Relaxed structures from a DFT study of a free-standing (101) film of 10 cation layers cut from tetragonal (P42/nmc) ZrO2; indexed on a 3.6 × 3.6 × 5.2 Å cell, bare

They can include metastable forms, forms that only their symmetry keeps from distorting, and reference structures, such as a clean host or a free molecule. Many lattices were held, and may come from another functional. Learned potentials proposed many of the starting structures, and made any amorphous part.

A film (80 O and 40 Zr atoms), relaxed in r2SCAN+rVV10:
120
Lattice="7.1895 0 0 3.5947 6.3247 0 0 0 42.3" pbc="T T F"
O 3.639 0.239 7.007
O 7.233 0.239 7.007
O 5.391 3.736 7.214
O 8.986 3.736 7.214
Zr 3.603 4.685 7.831
Zr 7.197 4.685 7.831
Zr 1.759 1.426 7.947
Zr 5.353 1.426 7.947
O 3.58 2.312 8.515
O 7.174 2.312 8.515
O 5.411 5.874 8.766
O 9.006 5.874 8.766
O 3.607 4.466 9.918
O 7.202 4.466 9.918
O 1.785 1.684 10.172
O 5.38 1.684 10.172
Zr 3.582 2.579 10.768
Zr 7.177 2.579 10.768
Zr 5.387 5.703 10.824
Zr 8.982 5.703 10.824
O 3.59 0.256 11.402
O 7.184 0.256 11.402
O 5.397 3.811 11.672
O 8.992 3.811 11.672
O 3.596 2.382 12.862
O 7.191 2.382 12.862
O 5.388 5.956 13.16
O 8.983 5.956 13.16
Zr 3.591 0.507 13.741
Zr 7.186 0.507 13.741
Zr 5.389 3.652 13.757
Zr 8.984 3.652 13.757
O 3.592 4.508 14.345
O 7.187 4.508 14.345
O 1.797 1.774 14.636
O 5.391 1.775 14.636
O 3.593 0.325 15.816
O 7.188 0.325 15.816
O 5.39 3.916 16.114
O 8.985 3.916 16.114
Zr 1.795 1.607 16.708
Zr 5.39 1.607 16.708
Zr 3.593 4.775 16.702
Zr 7.187 4.775 16.702
O 3.593 2.462 17.297
O 7.187 2.462 17.297
O 5.39 6.057 17.596
O 8.985 6.057 17.596
O 3.593 4.602 18.775
O 7.187 4.602 18.775
O 1.795 1.874 19.077
O 5.39 1.874 19.077
Zr 3.593 2.729 19.668
Zr 7.188 2.729 19.668
Zr 5.39 5.889 19.667
Zr 8.985 5.889 19.667
O 3.593 0.418 20.258
O 7.188 0.418 20.258
O 5.39 4.016 20.56
O 8.984 4.016 20.56
O 3.592 2.56 21.739
O 7.187 2.56 21.739
O 5.391 6.157 22.041
O 8.985 6.157 22.041
Zr 3.593 0.686 22.632
Zr 7.188 0.686 22.632
Zr 5.391 3.847 22.631
Zr 8.986 3.847 22.631
O 3.593 4.7 23.222
O 7.188 4.7 23.222
O 1.795 1.973 23.523
O 5.39 1.973 23.523
O 3.593 0.517 24.702
O 7.188 0.517 24.702
O 5.391 4.112 25.001
O 8.985 4.112 25.001
Zr 1.796 1.799 25.595
Zr 5.39 1.799 25.595
Zr 3.593 4.966 25.59
Zr 7.188 4.966 25.59
O 3.593 2.658 26.184
O 7.188 2.658 26.184
O 5.391 6.248 26.482
O 8.986 6.248 26.482
O 3.595 4.799 27.663
O 7.19 4.799 27.663
O 1.795 2.065 27.955
O 5.39 2.065 27.955
Zr 3.593 2.921 28.543
Zr 7.187 2.921 28.543
Zr 5.389 6.066 28.558
Zr 8.984 6.066 28.558
O 3.592 0.616 29.14
O 7.186 0.616 29.14
O 5.393 4.191 29.438
O 8.988 4.191 29.438
O 3.601 2.761 30.627
O 7.196 2.761 30.627
O 5.388 6.316 30.898
O 8.983 6.316 30.898
Zr 3.591 0.868 31.475
Zr 7.186 0.868 31.475
Zr 5.38 3.993 31.532
Zr 8.975 3.993 31.532
O 3.583 4.888 32.128
O 7.178 4.888 32.128
O 1.811 2.106 32.381
O 5.406 2.106 32.381
O 3.618 0.697 33.534
O 7.213 0.697 33.534
O 5.377 4.26 33.785
O 8.972 4.26 33.785
Zr 3.554 5.145 34.353
Zr 7.149 5.145 34.353
Zr 1.805 1.886 34.468
Zr 5.4 1.886 34.468
O 3.594 2.836 35.086
O 7.189 2.836 35.086
O 1.847 0.008 35.293
O 5.442 0.008 35.293
